Relaxed structures from a DFT study of a Si vacancy near the interface of pseudomorphic Si0.75Ge0.25 on Si(001)

They can include metastable forms and reference structures, such as a clean host or a free molecule. Learned potentials proposed many of the starting structures, and made any amorphous part.

A periodic cell (Ge30Si209, charge -4), relaxed in r2SCAN:
239
Lattice="12.174 0 0 0 12.174 0 0 0 32.9198" pbc="T T T"
Si 7.918 0.6 0.691
Si 11.565 1.858 0.695
Si 3.041 3.036 0.712
Si 6.681 4.289 0.691
Ge 10.345 5.478 0.719
Si 1.83 6.688 0.713
Si 5.473 7.929 0.709
Ge 9.123 9.136 0.717
Ge 0.631 10.31 0.694
Si 4.272 11.569 0.718
Ge 0.002 0.025 2.097
Si 3.651 1.215 2.087
Ge 7.303 2.443 2.09
Si 10.96 3.632 2.116
Si 2.397 4.85 2.068
Si 6.097 6.107 2.062
Si 9.739 7.308 2.133
Si 1.22 8.477 2.12
Si 4.847 9.737 2.095
Si 8.462 10.975 2.098
Ge 4.237 5.498 3.449
Si 1.854 0.611 3.477
Si 5.458 1.797 3.472
Si 9.153 3.029 3.492
Si 0.59 4.278 3.473
Si 7.897 6.708 3.453
Si 11.566 7.894 3.494
Si 3.028 9.136 3.479
Si 6.659 10.348 3.476
Ge 10.293 11.566 3.513
Si 7.272 8.508 4.813
Si 2.445 10.971 4.84
Si 9.698 1.238 4.911
Ge 1.189 2.432 4.883
Ge 4.848 3.622 4.892
Ge 8.509 4.872 4.875
Si 12.153 6.074 4.878
Si 3.59 7.316 4.859
Si 10.948 9.704 4.851
Si 6.066 12.172 4.854
Si 7.862 0.631 6.246
Si 1.798 6.681 6.247
Ge 5.453 7.874 6.237
Ge 9.106 9.077 6.233
Ge 0.597 10.364 6.245
Si 4.238 11.612 6.221
Si 11.511 1.822 6.289
Si 3.008 3.045 6.305
Si 6.68 4.245 6.29
Si 10.353 5.466 6.283
Si 3.624 1.217 7.643
Si 7.264 2.425 7.647
Si 2.401 4.872 7.646
Si 1.176 8.493 7.61
Ge 4.847 9.78 7.627
Si 12.143 0.022 7.669
Si 10.928 3.642 7.661
Si 6.043 6.033 7.663
Si 9.677 7.244 7.66
Ge 8.499 10.969 7.654
Si 1.804 0.619 9.02
Si 5.436 1.838 9.018
Si 9.09 3.021 9.015
Si 0.587 4.257 9.021
Si 4.226 5.418 9.034
Si 7.851 6.651 9.025
Ge 11.517 7.914 9.033
Ge 2.971 9.139 9.032
Si 6.663 10.352 9.047
Si 10.344 11.57 9.053
Ge 6.051 0.014 10.436
Si 9.691 1.208 10.393
Si 1.222 2.445 10.387
Si 4.808 3.604 10.445
Si 8.444 4.826 10.38
Si 12.166 6.063 10.403
Ge 3.628 7.257 10.435
Ge 7.237 8.504 10.444
Si 10.915 9.759 10.45
Si 2.337 10.975 10.416
Si 7.907 0.62 11.814
Ge 11.558 1.79 11.761
Si 2.99 2.978 11.85
Si 6.647 4.237 11.785
Ge 10.283 5.497 11.752
Si 1.779 6.66 11.804
Si 9.085 9.161 11.81
Si 0.572 10.33 11.817
Ge 4.154 11.558 11.849
Si 5.405 7.898 11.888
Si 7.262 2.428 13.168
Ge 10.926 3.651 13.195
Si 2.423 4.851 13.161
Si 6.065 6.055 13.178
Si 9.671 7.33 13.153
Si 1.234 8.496 13.153
Si 8.458 10.966 13.189
Si 12.149 12.147 13.193
Si 3.464 1.138 13.306
Ge 4.706 9.707 13.344
Si 0.627 4.264 14.534
Si 4.248 5.462 14.54
Si 7.888 6.705 14.536
Ge 11.526 7.966 14.502
Si 10.318 11.529 14.514
Ge 5.406 1.775 14.566
Si 9.061 3.053 14.555
Si 6.653 10.354 14.589
Si 1.689 0.358 14.758
Si 2.786 9.187 14.793
Ge 9.687 1.194 15.919
Ge 1.196 2.405 15.9
Si 4.855 3.664 15.931
Si 8.518 4.893 15.908
Ge 0.048 6.104 15.922
Si 3.674 7.3 15.889
Si 7.39 8.555 15.913
Si 11.247 9.88 15.902
Si 5.91 12.087 15.996
Si 1.512 10.632 16.592
Si 9.311 9.199 17.2
Si 7.81 0.566 17.289
Si 11.553 1.824 17.327
Si 3.06 3.022 17.299
Si 6.701 4.274 17.271
Si 10.352 5.487 17.276
Si 1.912 6.712 17.318
Si 5.524 7.945 17.251
Si 3.964 11.447 17.291
Si 1.372 8.724 18.409
Si 0.22 12.09 18.415
Si 3.691 1.189 18.642
Si 7.32 2.44 18.628
Si 10.969 3.672 18.64
Si 2.473 4.859 18.644
Si 6.126 6.117 18.619
Si 9.815 7.363 18.595
Si 4.914 9.762 18.635
Si 8.599 10.956 18.609
Si 11.715 8.012 19.846
Si 10.514 11.573 19.852
Si 1.841 0.638 19.972
Si 5.509 1.834 19.991
Si 9.157 3.048 19.987
Si 0.639 4.277 19.992
Si 4.306 5.49 19.991
Si 7.978 6.73 19.959
Si 3.093 9.125 19.972
Si 6.768 10.348 19.968
Si 6.146 0.001 21.332
Si 9.828 1.193 21.278
Si 8.564 4.894 21.329
Si 0.062 6.164 21.276
Si 3.692 7.316 21.35
Si 7.354 8.531 21.343
Si 11.029 9.761 21.277
Si 2.482 10.972 21.316
Si 1.251 2.449 21.351
Si 4.913 3.664 21.351
Si 7.991 0.608 22.666
Si 11.601 1.838 22.697
Si 3.08 3.06 22.706
Si 6.744 4.28 22.702
Si 10.411 5.521 22.659
Si 1.864 6.71 22.698
Si 5.525 7.922 22.703
Si 9.203 9.147 22.667
Si 0.657 10.363 22.68
Si 4.306 11.574 22.687
Si 7.363 2.435 24.038
Si 10.996 3.681 24.039
Si 9.786 7.322 24.047
Si 8.575 10.961 24.046
Si 0.039 0.007 24.054
Si 3.695 1.224 24.055
Si 2.467 4.883 24.064
Si 6.127 6.098 24.069
Si 1.253 8.539 24.056
Si 4.909 9.75 24.057
Si 1.864 0.619 25.419
Si 5.527 1.834 25.408
Si 9.173 3.062 25.411
Si 0.641 4.271 25.424
Si 4.295 5.49 25.425
Si 7.959 6.71 25.419
Si 11.603 7.925 25.423
Si 3.08 9.143 25.42
Si 6.741 10.358 25.413
Si 10.389 11.575 25.422
Si 6.121 0.006 26.78
Si 9.773 1.231 26.78
Si 1.246 2.442 26.785
Si 4.903 3.655 26.779
Si 8.551 4.876 26.784
Si 0.027 6.094 26.789
Si 3.68 7.315 26.787
Si 7.339 8.531 26.784
Si 10.986 9.747 26.789
Si 2.465 10.966 26.786
Si 7.941 0.62 28.145
Si 3.074 3.052 28.147
Si 6.72 4.267 28.149
Si 5.507 7.92 28.146
Si 4.29 11.576 28.149
Si 11.594 1.837 28.153
Si 10.372 5.481 28.152
Si 1.853 6.706 28.152
Si 9.158 9.141 28.154
Si 0.638 10.357 28.152
Si 0.022 0.007 29.518
Si 3.671 1.225 29.518
Si 7.318 2.437 29.517
Si 10.974 3.656 29.526
Si 2.455 4.875 29.514
Si 6.097 6.088 29.514
Si 9.75 7.305 29.514
Si 1.238 8.529 29.518
Si 4.891 9.742 29.509
Si 8.54 10.967 29.518
Si 1.845 0.615 30.886
Si 5.491 1.834 30.891
Si 9.139 3.045 30.886
Si 0.631 4.269 30.884
Si 4.272 5.485 30.89
Si 7.917 6.702 30.877
Si 11.578 7.912 30.872
Si 3.068 9.131 30.882
Si 6.708 10.357 30.879
Si 10.366 11.58 30.881
Si 8.499 4.868 32.235
Si 0.024 6.097 32.243
Si 7.28 8.518 32.237
Si 10.958 9.736 32.216
Si 2.478 10.963 32.238
Si 6.092 0 32.255
Si 9.747 1.22 32.257
Si 1.225 2.439 32.252
Si 4.862 3.654 32.259
Si 3.654 7.306 32.264

A periodic cell (Ge30Si209, charge -3, net moment 1 μB), relaxed in r2SCAN:
239
Lattice="12.174 0 0 0 12.174 0 0 0 32.9198" pbc="T T T"
Si 7.917 0.6 0.692
Si 11.565 1.856 0.696
Si 3.04 3.035 0.713
Si 6.682 4.289 0.692
Ge 10.345 5.477 0.719
Si 1.83 6.687 0.712
Si 5.472 7.928 0.708
Ge 9.123 9.136 0.717
Ge 0.631 10.31 0.694
Si 4.272 11.568 0.717
Ge 0.004 0.024 2.097
Si 3.652 1.215 2.087
Ge 7.303 2.442 2.09
Si 10.961 3.631 2.115
Si 2.398 4.85 2.069
Si 6.098 6.107 2.062
Si 9.741 7.307 2.131
Si 1.221 8.478 2.119
Si 4.849 9.737 2.094
Si 8.464 10.975 2.098
Si 1.854 0.61 3.478
Si 5.46 1.796 3.473
Si 9.153 3.027 3.491
Si 0.591 4.277 3.474
Ge 4.238 5.497 3.45
Si 7.899 6.707 3.453
Si 11.568 7.894 3.492
Si 3.03 9.135 3.478
Si 6.66 10.347 3.476
Ge 10.294 11.564 3.512
Si 7.274 8.508 4.814
Si 2.446 10.97 4.84
Si 9.699 1.237 4.912
Ge 1.191 2.431 4.884
Ge 4.85 3.622 4.892
Ge 8.512 4.872 4.875
Si 12.155 6.074 4.878
Si 3.593 7.316 4.859
Si 10.95 9.704 4.852
Si 6.069 12.171 4.854
Si 7.863 0.631 6.247
Si 1.801 6.681 6.247
Ge 5.455 7.874 6.237
Ge 9.107 9.076 6.233
Ge 0.599 10.363 6.245
Si 4.24 11.61 6.221
Si 11.513 1.82 6.288
Si 3.01 3.044 6.304
Si 6.683 4.244 6.288
Si 10.355 5.465 6.282
Si 3.626 1.216 7.643
Si 7.266 2.425 7.648
Si 2.404 4.872 7.647
Si 1.179 8.492 7.611
Ge 4.849 9.779 7.627
Si 12.145 0.022 7.668
Si 10.931 3.641 7.66
Si 6.046 6.033 7.662
Si 9.68 7.244 7.66
Ge 8.501 10.968 7.653
Si 1.805 0.618 9.02
Si 5.438 1.837 9.019
Si 9.092 3.02 9.015
Si 0.589 4.256 9.021
Si 4.229 5.417 9.035
Si 7.853 6.65 9.025
Ge 11.52 7.912 9.034
Ge 2.974 9.138 9.032
Si 6.665 10.351 9.047
Si 10.346 11.569 9.053
Ge 6.052 0.012 10.436
Si 9.693 1.207 10.394
Si 1.224 2.444 10.386
Si 4.809 3.603 10.446
Si 8.447 4.826 10.38
Si 12.168 6.062 10.403
Ge 3.63 7.256 10.435
Ge 7.239 8.505 10.444
Si 10.918 9.758 10.45
Si 2.339 10.975 10.415
Si 7.908 0.62 11.814
Ge 11.56 1.79 11.761
Si 2.991 2.977 11.849
Si 6.649 4.236 11.784
Ge 10.285 5.497 11.752
Si 1.782 6.659 11.804
Si 9.087 9.16 11.81
Si 0.573 10.329 11.816
Ge 4.156 11.557 11.848
Si 5.407 7.898 11.887
Si 7.263 2.428 13.168
Ge 10.927 3.651 13.195
Si 2.424 4.85 13.161
Si 6.067 6.055 13.178
Si 9.672 7.329 13.153
Si 1.235 8.496 13.152
Si 8.46 10.966 13.19
Si 12.149 12.147 13.193
Si 3.466 1.137 13.306
Ge 4.707 9.707 13.344
Si 0.628 4.264 14.534
Si 4.249 5.461 14.539
Si 7.889 6.705 14.536
Ge 11.527 7.966 14.502
Si 10.319 11.529 14.514
Ge 5.406 1.775 14.566
Si 9.062 3.052 14.555
Si 6.654 10.354 14.589
Si 1.69 0.358 14.759
Si 2.787 9.186 14.793
Ge 9.687 1.195 15.92
Ge 1.196 2.405 15.9
Si 4.855 3.663 15.931
Si 8.518 4.893 15.908
Ge 0.048 6.104 15.923
Si 3.675 7.299 15.889
Si 7.391 8.555 15.912
Si 11.249 9.88 15.902
Si 5.909 12.087 15.995
Si 1.512 10.632 16.591
Si 9.312 9.2 17.2
Si 7.809 0.566 17.289
Si 11.552 1.824 17.327
Si 3.059 3.022 17.299
Si 6.7 4.274 17.271
Si 10.352 5.488 17.276
Si 1.912 6.712 17.317
Si 5.525 7.945 17.251
Si 3.962 11.448 17.29
Si 1.371 8.725 18.409
Si 0.219 12.091 18.415
Si 3.689 1.19 18.642
Si 7.319 2.441 18.629
Si 10.967 3.673 18.64
Si 2.472 4.86 18.644
Si 6.125 6.118 18.62
Si 9.815 7.363 18.595
Si 4.913 9.763 18.635
Si 8.598 10.957 18.609
Si 11.713 8.014 19.846
Si 10.513 11.573 19.852
Si 1.839 0.639 19.972
Si 5.507 1.835 19.991
Si 9.155 3.049 19.987
Si 0.637 4.278 19.992
Si 4.304 5.491 19.992
Si 7.976 6.731 19.959
Si 3.091 9.125 19.972
Si 6.766 10.349 19.968
Si 6.144 0.002 21.332
Si 9.826 1.194 21.278
Si 8.562 4.895 21.33
Si 0.06 6.165 21.276
Si 3.69 7.317 21.349
Si 7.352 8.532 21.343
Si 11.027 9.762 21.277
Si 2.48 10.973 21.316
Si 1.249 2.45 21.35
Si 4.911 3.664 21.351
Si 7.989 0.608 22.665
Si 11.599 1.839 22.696
Si 3.078 3.061 22.706
Si 6.741 4.281 22.702
Si 10.409 5.522 22.659
Si 1.862 6.71 22.698
Si 5.522 7.922 22.702
Si 9.201 9.148 22.667
Si 0.655 10.364 22.68
Si 4.303 11.575 22.687
Si 7.361 2.436 24.038
Si 10.994 3.682 24.038
Si 9.784 7.323 24.046
Si 8.573 10.962 24.046
Si 0.037 0.009 24.054
Si 3.693 1.226 24.055
Si 2.464 4.884 24.065
Si 6.125 6.1 24.069
Si 1.251 8.54 24.056
Si 4.907 9.751 24.057
Si 1.862 0.619 25.419
Si 5.525 1.834 25.408
Si 9.171 3.063 25.411
Si 0.638 4.272 25.423
Si 4.293 5.491 25.425
Si 7.957 6.71 25.419
Si 11.601 7.925 25.423
Si 3.077 9.144 25.42
Si 6.739 10.358 25.412
Si 10.386 11.576 25.423
Si 6.119 0.007 26.779
Si 9.771 1.232 26.781
Si 1.244 2.443 26.786
Si 4.901 3.656 26.778
Si 8.549 4.877 26.784
Si 0.025 6.095 26.789
Si 3.678 7.316 26.787
Si 7.337 8.532 26.783
Si 10.984 9.748 26.789
Si 2.463 10.967 26.786
Si 7.939 0.621 28.146
Si 3.073 3.052 28.147
Si 6.718 4.267 28.149
Si 5.506 7.921 28.145
Si 4.288 11.576 28.149
Si 11.592 1.837 28.154
Si 10.37 5.482 28.153
Si 1.851 6.706 28.152
Si 9.156 9.141 28.154
Si 0.636 10.357 28.152
Si 0.021 0.007 29.517
Si 3.671 1.225 29.518
Si 7.316 2.438 29.518
Si 10.973 3.657 29.526
Si 2.455 4.876 29.514
Si 6.096 6.089 29.513
Si 9.749 7.306 29.514
Si 1.237 8.529 29.518
Si 4.89 9.742 29.509
Si 8.539 10.968 29.518
Si 1.843 0.615 30.885
Si 5.489 1.833 30.892
Si 9.138 3.045 30.886
Si 0.63 4.268 30.884
Si 4.27 5.485 30.89
Si 7.916 6.701 30.877
Si 11.577 7.912 30.872
Si 3.068 9.131 30.881
Si 6.707 10.357 30.879
Si 10.366 11.579 30.88
Si 8.499 4.868 32.236
Si 0.024 6.097 32.243
Si 7.28 8.518 32.238
Si 10.958 9.736 32.218
Si 2.478 10.962 32.238
Si 6.092 0 32.255
Si 9.747 1.22 32.258
Si 1.225 2.439 32.252
Si 4.862 3.655 32.26
Si 3.654 7.306 32.264

A periodic cell (Ge30Si209, charge -3, net moment 1 μB), relaxed in r2SCAN:
239
Lattice="12.174 0 0 0 12.174 0 0 0 32.9198" pbc="T T T"
Si 7.914 0.601 0.689
Si 11.563 1.858 0.696
Si 3.038 3.035 0.713
Si 6.679 4.289 0.691
Ge 10.344 5.478 0.716
Si 1.83 6.686 0.711
Si 5.471 7.928 0.708
Ge 9.121 9.138 0.715
Ge 0.628 10.311 0.693
Si 4.268 11.567 0.717
Ge 0.011 0.032 2.096
Si 3.658 1.221 2.088
Ge 7.308 2.449 2.09
Si 10.966 3.639 2.114
Si 2.404 4.855 2.069
Si 6.104 6.113 2.062
Si 9.748 7.315 2.128
Si 1.229 8.484 2.115
Si 4.856 9.744 2.096
Si 8.472 10.985 2.096
Si 7.906 6.725 3.45
Si 1.86 0.626 3.48
Si 5.465 1.813 3.475
Si 9.158 3.046 3.491
Si 0.596 4.292 3.472
Ge 4.244 5.511 3.45
Si 11.575 7.91 3.488
Si 3.036 9.15 3.478
Si 6.668 10.369 3.475
Ge 10.302 11.585 3.512
Si 7.292 8.534 4.807
Si 10.969 9.727 4.846
Si 2.462 10.991 4.84
Si 6.085 0.023 4.859
Si 9.716 1.264 4.913
Ge 1.202 2.454 4.887
Ge 4.862 3.644 4.896
Ge 8.524 4.897 4.873
Si 12.168 6.096 4.874
Si 3.606 7.336 4.857
Si 1.812 6.71 6.245
Ge 5.472 7.911 6.226
Ge 9.129 9.107 6.226
Ge 0.613 10.395 6.244
Si 4.254 11.641 6.222
Si 7.883 0.67 6.251
Si 11.526 1.858 6.298
Si 3.019 3.078 6.308
Si 6.696 4.28 6.29
Si 10.369 5.496 6.279
Si 3.646 1.254 7.642
Si 1.2 8.527 7.608
Ge 4.873 9.813 7.627
Ge 8.533 11.004 7.643
Si 12.166 0.058 7.669
Si 7.3 2.475 7.655
Si 10.949 3.688 7.672
Si 2.415 4.911 7.652
Si 6.067 6.084 7.655
Si 9.707 7.282 7.654
Si 1.824 0.666 9.02
Si 5.464 1.889 9.005
Si 9.118 3.083 9.043
Si 0.601 4.312 9.042
Si 4.243 5.492 9.021
Si 7.882 6.692 9.016
Ge 11.545 7.955 9.034
Ge 2.992 9.181 9.03
Si 6.702 10.386 9.031
Si 10.368 11.614 9.055
Ge 6.103 0.059 10.401
Si 9.727 1.257 10.403
Si 1.241 2.492 10.393
Si 4.854 3.688 10.402
Si 8.484 4.906 10.412
Si 0.016 6.129 10.435
Ge 7.283 8.542 10.431
Si 10.944 9.802 10.447
Si 2.362 11.023 10.41
Ge 3.635 7.314 10.455
Si 7.936 0.667 11.809
Ge 11.583 1.839 11.791
Si 3.037 3.103 11.787
Si 6.667 4.305 11.783
Ge 10.319 5.593 11.812
Si 9.124 9.197 11.811
Si 0.592 10.391 11.816
Ge 4.21 11.614 11.795
Si 1.787 6.746 11.86
Si 5.453 7.936 11.864
Si 7.307 2.495 13.146
Si 12.171 0.004 13.218
Si 3.6 1.282 13.165
Ge 10.952 3.715 13.215
Si 2.434 4.916 13.179
Si 6.073 6.107 13.196
Si 9.721 7.439 13.245
Si 1.213 8.6 13.217
Si 8.511 11.006 13.168
Ge 4.8 9.77 13.279
Ge 5.467 1.862 14.545
Si 1.842 0.615 14.553
Si 9.08 3.104 14.553
Si 0.64 4.331 14.564
Si 4.234 5.542 14.572
Si 7.897 6.737 14.555
Si 6.717 10.386 14.566
Si 10.32 11.572 14.55
Ge 11.552 8.13 14.687
Si 2.914 9.257 14.713
Si 6.087 0.002 15.937
Ge 9.731 1.258 15.909
Ge 1.2 2.46 15.922
Si 4.852 3.716 15.939
Si 8.513 4.911 15.922
Si 7.294 8.545 15.921
Ge 0.012 6.153 15.971
Si 3.6 7.369 15.951
Si 2.223 11.09 16.14
Si 11.011 10.019 16.179
Si 7.905 0.576 17.3
Si 11.658 1.529 17.305
Si 3.051 3.088 17.308
Si 6.698 4.275 17.283
Si 10.355 5.392 17.308
Si 5.462 7.942 17.279
Si 9.127 9.122 17.274
Si 4.239 11.592 17.256
Si 1.799 6.872 17.383
Si 0.277 11.296 17.971
Si 3.66 1.224 18.649
Si 7.314 2.422 18.632
Si 11.011 3.48 18.59
Si 2.416 4.94 18.646
Si 6.084 6.101 18.637
Si 9.764 7.271 18.635
Si 4.833 9.758 18.642
Si 1.117 8.817 18.657
Si 8.516 10.912 18.668
Si 1.754 0.39 19.764
Si 10.534 11.425 19.775
Si 5.495 1.81 19.994
Si 9.174 2.972 19.972
Si 0.615 4.186 19.971
Si 4.267 5.465 20.003
Si 7.931 6.672 19.989
Si 11.598 7.875 19.999
Si 3.021 9.104 20.01
Si 6.677 10.323 19.997
Si 9.831 1.075 21.22
Si 1.222 2.268 21.209
Si 4.878 3.625 21.348
Si 8.544 4.816 21.325
Si 0.005 6.021 21.331
Si 10.944 9.698 21.332
Si 2.462 10.95 21.337
Si 3.66 7.283 21.357
Si 7.307 8.494 21.355
Si 6.1 12.151 21.355
Si 7.985 0.552 22.644
Si 11.587 1.76 22.64
Si 3.019 2.957 22.636
Si 6.716 4.222 22.697
Si 10.357 5.434 22.701
Si 1.827 6.648 22.696
Si 5.487 7.878 22.717
Si 9.139 9.097 22.712
Si 0.618 10.312 22.676
Si 4.274 11.541 22.714
Si 7.346 2.378 24.028
Si 10.974 3.587 24.029
Si 2.433 4.798 24.024
Si 1.221 8.488 24.049
Si 0.012 12.134 24.046
Si 3.663 1.19 24.061
Si 6.105 6.046 24.066
Si 9.745 7.263 24.063
Si 4.882 9.711 24.07
Si 8.533 10.925 24.065
Si 1.832 0.58 25.418
Si 5.506 1.794 25.403
Si 9.151 3.002 25.41
Si 0.614 4.218 25.406
Si 4.261 5.425 25.399
Si 7.925 6.66 25.433
Si 11.573 7.882 25.421
Si 3.047 9.098 25.418
Si 6.707 10.322 25.431
Si 10.363 11.538 25.422
Si 9.75 1.187 26.79
Si 1.226 2.406 26.785
Si 4.889 3.617 26.775
Si 8.536 4.827 26.783
Si 0.008 6.05 26.776
Si 3.657 7.263 26.767
Si 7.317 8.493 26.789
Si 10.965 9.711 26.787
Si 2.441 10.929 26.783
Si 6.093 12.149 26.787
Si 3.058 3.021 28.143
Si 6.704 4.234 28.149
Si 10.356 5.449 28.148
Si 1.834 6.671 28.142
Si 5.481 7.883 28.138
Si 7.917 0.589 28.152
Si 11.575 1.809 28.155
Si 9.139 9.112 28.155
Si 0.616 10.328 28.15
Si 4.263 11.546 28.151
Si 3.657 1.202 29.519
Si 7.305 2.413 29.521
Si 10.964 3.634 29.526
Si 2.447 4.851 29.51
Si 6.088 6.064 29.511
Si 9.742 7.279 29.511
Si 1.227 8.502 29.511
Si 4.875 9.713 29.504
Si 8.526 10.941 29.52
Si 0.01 12.157 29.517
Si 1.831 0.6 30.887
Si 5.477 1.817 30.893
Si 9.129 3.031 30.886
Si 0.623 4.254 30.882
Si 4.262 5.469 30.887
Si 7.908 6.686 30.873
Si 11.569 7.896 30.868
Si 3.056 9.114 30.878
Si 6.692 10.337 30.877
Si 10.354 11.564 30.879
Si 8.497 4.86 32.235
Si 0.024 6.088 32.241
Si 7.278 8.507 32.237
Si 10.956 9.727 32.215
Si 2.475 10.952 32.236
Si 9.745 1.212 32.257
Si 1.222 2.43 32.253
Si 4.859 3.646 32.26
Si 3.653 7.296 32.262
Si 6.088 12.162 32.254

A periodic cell (Ge30Si209, charge -3, net moment 1 μB), relaxed in r2SCAN:
239
Lattice="12.174 0 0 0 12.174 0 0 0 32.9198" pbc="T T T"
Si 7.916 0.6 0.689
Si 11.564 1.856 0.695
Si 3.038 3.033 0.713
Si 6.679 4.287 0.691
Ge 10.344 5.475 0.716
Si 1.829 6.684 0.712
Si 5.47 7.925 0.709
Ge 9.121 9.135 0.716
Ge 0.629 10.309 0.693
Si 4.269 11.566 0.718
Ge 0.014 0.027 2.095
Si 3.66 1.217 2.088
Ge 7.311 2.445 2.09
Si 10.97 3.634 2.113
Si 2.407 4.851 2.069
Si 6.106 6.109 2.062
Si 9.75 7.31 2.128
Si 1.23 8.48 2.116
Si 4.857 9.739 2.094
Si 8.474 10.98 2.094
Si 7.91 6.712 3.449
Si 1.865 0.614 3.479
Si 5.47 1.801 3.473
Si 9.164 3.033 3.489
Si 0.603 4.278 3.472
Ge 4.249 5.499 3.451
Si 11.58 7.896 3.488
Si 3.04 9.139 3.478
Si 6.672 10.356 3.471
Ge 10.307 11.571 3.509
Si 7.297 8.52 4.804
Si 10.974 9.712 4.844
Si 2.468 10.977 4.84
Si 6.09 0.007 4.854
Si 9.723 1.248 4.909
Ge 1.212 2.438 4.886
Ge 4.871 3.63 4.895
Ge 8.532 4.881 4.871
Si 0.003 6.08 4.873
Si 3.612 7.322 4.857
Si 7.89 0.643 6.242
Si 1.822 6.687 6.245
Ge 5.481 7.892 6.224
Ge 9.135 9.085 6.223
Ge 0.621 10.371 6.242
Si 4.264 11.619 6.221
Si 11.536 1.831 6.292
Si 3.033 3.053 6.308
Si 6.708 4.257 6.288
Si 10.38 5.471 6.276
Si 3.661 1.227 7.646
Si 7.306 2.441 7.645
Si 2.429 4.883 7.649
Si 6.082 6.062 7.649
Si 9.719 7.256 7.647
Si 1.209 8.503 7.607
Ge 4.884 9.792 7.626
Ge 8.54 10.98 7.64
Si 0.003 0.032 7.666
Si 10.959 3.656 7.665
Si 1.837 0.632 9.018
Si 5.485 1.851 9.013
Si 9.127 3.035 9.026
Si 0.614 4.272 9.033
Si 4.263 5.456 9.013
Si 7.899 6.664 9.009
Ge 11.555 7.923 9.03
Ge 3.005 9.152 9.027
Si 6.713 10.361 9.034
Si 10.379 11.578 9.05
Ge 6.128 0.025 10.424
Si 9.736 1.215 10.399
Si 1.252 2.454 10.391
Si 4.869 3.652 10.402
Si 8.489 4.854 10.382
Si 0.028 6.087 10.418
Ge 3.658 7.278 10.439
Ge 7.308 8.517 10.426
Si 10.957 9.769 10.446
Si 2.379 10.991 10.41
Si 7.976 0.613 11.838
Ge 11.594 1.782 11.784
Si 3.05 3.061 11.782
Si 6.689 4.263 11.778
Ge 10.322 5.522 11.771
Si 1.808 6.7 11.831
Si 5.479 7.899 11.846
Si 9.143 9.169 11.822
Si 0.61 10.348 11.812
Ge 4.223 11.58 11.806
Si 7.327 2.454 13.148
Si 3.601 1.248 13.178
Ge 10.959 3.658 13.193
Si 2.448 4.876 13.164
Si 6.09 6.071 13.181
Si 9.717 7.353 13.188
Si 1.237 8.541 13.187
Si 8.582 10.968 13.234
Si 0.016 12.13 13.223
Ge 4.831 9.723 13.266
Ge 5.477 1.833 14.54
Si 0.649 4.264 14.532
Si 4.252 5.506 14.55
Si 7.907 6.708 14.545
Si 1.847 0.547 14.572
Si 9.103 3.056 14.557
Ge 11.551 7.999 14.59
Si 6.735 10.362 14.574
Si 2.939 9.206 14.682
Si 10.435 11.464 14.651
Ge 9.75 1.202 15.922
Ge 1.224 2.423 15.91
Si 4.864 3.691 15.926
Si 8.518 4.883 15.913
Ge 0.028 6.074 15.928
Si 3.62 7.323 15.928
Si 7.333 8.53 15.927
Si 6.068 12.152 15.943
Si 2.186 10.981 16.117
Si 11.208 9.773 16.183
Si 4.193 11.553 17.243
Si 7.889 0.585 17.298
Si 11.589 1.79 17.335
Si 3.069 3.05 17.299
Si 6.696 4.275 17.277
Si 10.332 5.467 17.294
Si 1.829 6.74 17.343
Si 5.475 7.93 17.262
Si 9.191 9.133 17.261
Si 1.052 8.692 18.415
Si 0.138 11.996 18.402
Si 3.665 1.206 18.636
Si 7.304 2.434 18.633
Si 10.958 3.641 18.639
Si 2.432 4.875 18.64
Si 6.075 6.1 18.632
Si 9.733 7.304 18.645
Si 4.829 9.747 18.622
Si 8.536 10.932 18.638
Si 1.788 0.588 19.924
Si 11.605 7.906 19.943
Si 2.92 9.131 19.877
Si 10.455 11.546 19.878
Si 5.481 1.828 19.995
Si 9.136 3.027 19.994
Si 0.607 4.258 19.997
Si 4.252 5.486 19.997
Si 7.905 6.69 19.991
Si 6.681 10.338 19.974
Si 9.774 1.166 21.296
Si 1.218 2.408 21.321
Si 8.518 4.858 21.349
Si 12.166 6.092 21.338
Si 3.61 7.344 21.299
Si 7.291 8.52 21.347
Si 10.963 9.728 21.301
Si 2.424 10.951 21.299
Si 6.091 12.165 21.344
Si 4.867 3.655 21.352
Si 7.938 0.592 22.681
Si 11.566 1.813 22.688
Si 3.033 3.035 22.696
Si 6.694 4.254 22.712
Si 10.348 5.471 22.703
Si 1.821 6.697 22.693
Si 5.448 7.913 22.684
Si 9.139 9.132 22.683
Si 0.606 10.343 22.678
Si 4.246 11.555 22.681
Si 3.649 1.207 24.053
Si 7.314 2.416 24.054
Si 10.953 3.638 24.058
Si 2.431 4.868 24.055
Si 6.075 6.09 24.057
Si 9.736 7.304 24.056
Si 1.212 8.523 24.055
Si 4.862 9.738 24.055
Si 8.525 10.947 24.06
Si 0 12.163 24.054
Si 1.823 0.604 25.421
Si 5.48 1.813 25.415
Si 9.13 3.032 25.425
Si 0.606 4.257 25.42
Si 4.256 5.473 25.423
Si 7.908 6.695 25.419
Si 11.562 7.911 25.422
Si 3.038 9.129 25.421
Si 6.693 10.342 25.418
Si 10.35 11.56 25.425
Si 9.739 1.21 26.794
Si 1.217 2.433 26.787
Si 4.871 3.643 26.78
Si 8.517 4.863 26.783
Si 12.17 6.083 26.786
Si 3.648 7.302 26.784
Si 7.303 8.518 26.786
Si 10.955 9.735 26.79
Si 2.433 10.955 26.788
Si 6.085 12.166 26.787
Si 3.046 3.041 28.15
Si 6.691 4.253 28.15
Si 10.343 5.471 28.149
Si 5.476 7.907 28.147
Si 7.909 0.602 28.153
Si 11.567 1.826 28.155
Si 1.824 6.695 28.15
Si 9.128 9.129 28.154
Si 0.609 10.346 28.153
Si 4.258 11.563 28.155
Si 0.004 0 29.518
Si 3.652 1.218 29.521
Si 7.299 2.428 29.519
Si 10.955 3.651 29.525
Si 2.437 4.87 29.514
Si 6.078 6.079 29.514
Si 9.732 7.297 29.513
Si 1.22 8.521 29.518
Si 4.871 9.732 29.512
Si 8.519 10.955 29.522
Si 1.828 0.608 30.887
Si 5.474 1.826 30.894
Si 9.124 3.038 30.884
Si 0.615 4.263 30.883
Si 4.256 5.478 30.89
Si 7.902 6.694 30.875
Si 11.562 7.905 30.871
Si 3.052 9.123 30.883
Si 6.69 10.347 30.882
Si 10.351 11.572 30.88
Si 8.494 4.865 32.235
Si 0.02 6.095 32.242
Si 7.275 8.513 32.239
Si 10.953 9.734 32.217
Si 2.473 10.96 32.238
Si 9.743 1.218 32.256
Si 1.22 2.437 32.252
Si 4.857 3.652 32.261
Si 3.65 7.302 32.264
Si 6.086 12.17 32.256
